Relaxed structures from a DFT study of one Na atom on free-standing graphene with a divacancy whose 4 rim atoms are replaced by N

They can include metastable forms and reference structures, such as a clean host or a free molecule. Learned potentials proposed many of the starting structures, and made any amorphous part.

A slab (C66N4Na, net moment 1 μB), relaxed in r2SCAN+rVV10:
71
Lattice="14.7285 0 0 -7.3642 12.7552 0 0 0 14" pbc="T T F"
C 4.296 6.022 6.234
C 3.065 6.733 6.234
C 5.524 6.719 6.242
C 3.055 8.145 6.242
C 5.542 2.487 6.334
C 3.079 3.919 6.303
C 5.537 3.898 6.29
C 7.999 3.885 6.336
C 1.852 4.628 6.302
C 4.306 4.611 6.264
C 6.768 4.596 6.292
C -0.62 6.044 6.334
C 1.838 6.036 6.264
C 6.757 6.01 6.272
C 9.215 6.007 6.34
C 0.605 6.746 6.291
C 7.982 6.712 6.307
C 5.509 8.128 6.259
C 7.966 8.129 6.335
C 0.594 8.16 6.293
C 4.282 8.837 6.259
C 6.733 8.83 6.323
C -0.637 8.871 6.338
C 1.824 8.858 6.273
C 4.279 10.247 6.323
C 1.819 10.269 6.308
C 0.592 10.985 6.341
C 3.055 10.965 6.336
C 9.217 0.342 6.382
C 4.287 0.381 6.425
C 6.749 0.356 6.37
C 4.307 1.792 6.378
C 6.769 1.771 6.353
C 9.243 1.756 6.397
C 10.499 2.442 6.438
C 3.083 2.509 6.378
C 8.009 2.469 6.359
C -1.816 3.905 6.424
C 0.629 3.926 6.378
C 10.465 3.872 6.403
C -0.604 4.627 6.377
C 9.231 4.584 6.356
C 11.677 4.602 6.396
C -3.068 6.024 6.369
C -1.853 6.749 6.353
C 10.43 6.732 6.362
C -4.315 8.154 6.383
C -1.869 8.172 6.361
C -3.103 8.884 6.399
C 9.178 8.852 6.392
C 6.76 10.238 6.436
C -3.137 10.315 6.441
C -0.648 10.288 6.358
C -1.881 11 6.405
C 5.484 10.974 6.436
C -1.855 12.414 6.398
C 0.613 12.4 6.362
C 3.075 12.376 6.392
C 11.706 0.274 6.49
C 11.74 1.725 6.51
C 1.879 1.783 6.506
C 0.602 2.52 6.506
C 12.979 2.481 6.523
C -5.618 10.276 6.491
C -4.379 11.031 6.512
C -4.343 12.482 6.526
N 1.885 0.448 6.624
N -0.557 1.858 6.622
N 7.917 10.9 6.559
N 5.479 12.308 6.559
Na 7.35 12.735 7.766

A slab (C66N4Na, net moment 1 μB), relaxed in r2SCAN+rVV10:
71
Lattice="14.7285 0 0 -7.3642 12.7552 0 0 0 14" pbc="T T F"
C 4.307 4.611 6.243
C 1.837 6.036 6.24
C 4.296 6.023 6.242
C 3.066 6.733 6.239
C 4.307 1.791 6.328
C 6.769 1.771 6.335
C 3.083 2.508 6.316
C 5.542 2.486 6.303
C 0.629 3.925 6.316
C 3.079 3.919 6.254
C 5.538 3.898 6.274
C 7.998 3.885 6.341
C -0.605 4.627 6.329
C 1.852 4.628 6.253
C 6.767 4.595 6.299
C -0.62 6.044 6.301
C 6.756 6.009 6.304
C -1.853 6.749 6.335
C 0.605 6.746 6.269
C 5.524 6.719 6.279
C 7.981 6.711 6.348
C 3.055 8.145 6.273
C 5.509 8.127 6.319
C 0.594 8.16 6.29
C 4.282 8.836 6.316
C -0.638 8.871 6.332
C 1.824 8.857 6.294
C 1.819 10.269 6.337
C 9.217 0.341 6.394
C 4.287 0.38 6.383
C 6.749 0.356 6.354
C 1.878 1.782 6.432
C 9.243 1.756 6.402
C 10.499 2.441 6.439
C 0.602 2.518 6.433
C 8.009 2.468 6.356
C -1.817 3.904 6.388
C 10.464 3.871 6.399
C 9.23 4.584 6.365
C 11.676 4.601 6.38
C -3.069 6.024 6.36
C 9.214 6.006 6.362
C 10.43 6.731 6.373
C 7.965 8.128 6.389
C -4.315 8.154 6.399
C -1.87 8.172 6.352
C 6.732 8.829 6.391
C -3.103 8.884 6.4
C 9.178 8.851 6.429
C 4.278 10.246 6.386
C -3.138 10.314 6.434
C -0.648 10.287 6.355
C -1.882 11 6.391
C 0.592 10.984 6.35
C 3.054 10.964 6.381
C -1.856 12.414 6.373
C 0.612 12.399 6.365
C 3.074 12.375 6.424
C 11.705 0.274 6.521
C 11.74 1.725 6.509
C 12.979 2.48 6.489
C 6.759 10.236 6.508
C -5.618 10.275 6.522
C -4.379 11.031 6.506
C 5.483 10.973 6.507
C -4.344 12.482 6.485
N 1.883 0.448 6.558
N -0.555 1.856 6.559
N 7.918 10.899 6.614
N 5.477 12.308 6.615
Na 0.01 0.019 7.761

A slab (C66N4), relaxed in r2SCAN+rVV10:
70
Lattice="14.7285 0 0 -7.3642 12.7552 0 0 0 14" pbc="T T F"
N 7.93 10.926 6.819
N 5.495 12.332 6.818
C 11.712 0.276 6.917
C 7.966 8.135 6.945
C 6.742 8.843 6.93
C 9.179 8.856 6.946
C -5.619 10.282 6.918
C 4.285 10.261 6.93
C 6.785 10.267 6.851
C 3.06 10.968 6.945
C 5.497 11.011 6.852
C 3.078 12.378 6.946
C 9.218 0.343 6.975
C 6.75 0.356 7.008
C 11.741 1.725 6.996
C 6.769 1.772 7.015
C 9.243 1.753 6.983
C 10.502 2.44 6.995
C 5.541 2.487 7.04
C 8.008 2.467 6.999
C 5.536 3.896 7.033
C 7.998 3.886 7.002
C 10.467 3.874 7.009
C 4.302 4.608 7.042
C 6.768 4.596 7.01
C 9.232 4.586 6.999
C 11.676 4.6 7.02
C -3.069 6.025 7.008
C -0.619 6.043 7.04
C 1.837 6.03 7.043
C 4.295 6.024 7.022
C 6.758 6.013 6.993
C 9.214 6.007 6.987
C -1.852 6.749 7.016
C 0.604 6.743 7.033
C 3.067 6.733 7.022
C 5.525 6.726 6.995
C 7.981 6.713 6.974
C 10.431 6.731 6.989
C 3.06 8.149 6.995
C 5.517 8.137 6.966
C -4.315 8.156 6.976
C -1.87 8.17 7.001
C 0.594 8.161 7.011
C 4.286 8.847 6.966
C -3.105 8.882 6.985
C -0.636 8.871 7.004
C 1.826 8.86 6.994
C -3.14 10.316 6.998
C -0.646 10.289 7.001
C 1.821 10.269 6.975
C -4.379 11.031 6.998
C -1.881 11.003 7.012
C 0.593 10.984 6.989
C -1.856 12.414 7.021
C 0.611 12.401 6.989
C 4.284 0.378 7.056
C 4.302 1.788 7.068
C 3.077 2.495 7.092
C 12.981 2.474 7.079
C -1.817 3.9 7.054
C 0.62 3.913 7.091
C 3.076 3.909 7.069
C -0.604 4.621 7.067
C 1.845 4.62 7.069
C -4.35 12.48 7.081
N 1.867 0.423 7.182
C 1.865 1.745 7.159
N -0.569 1.829 7.18
C 0.576 2.489 7.159
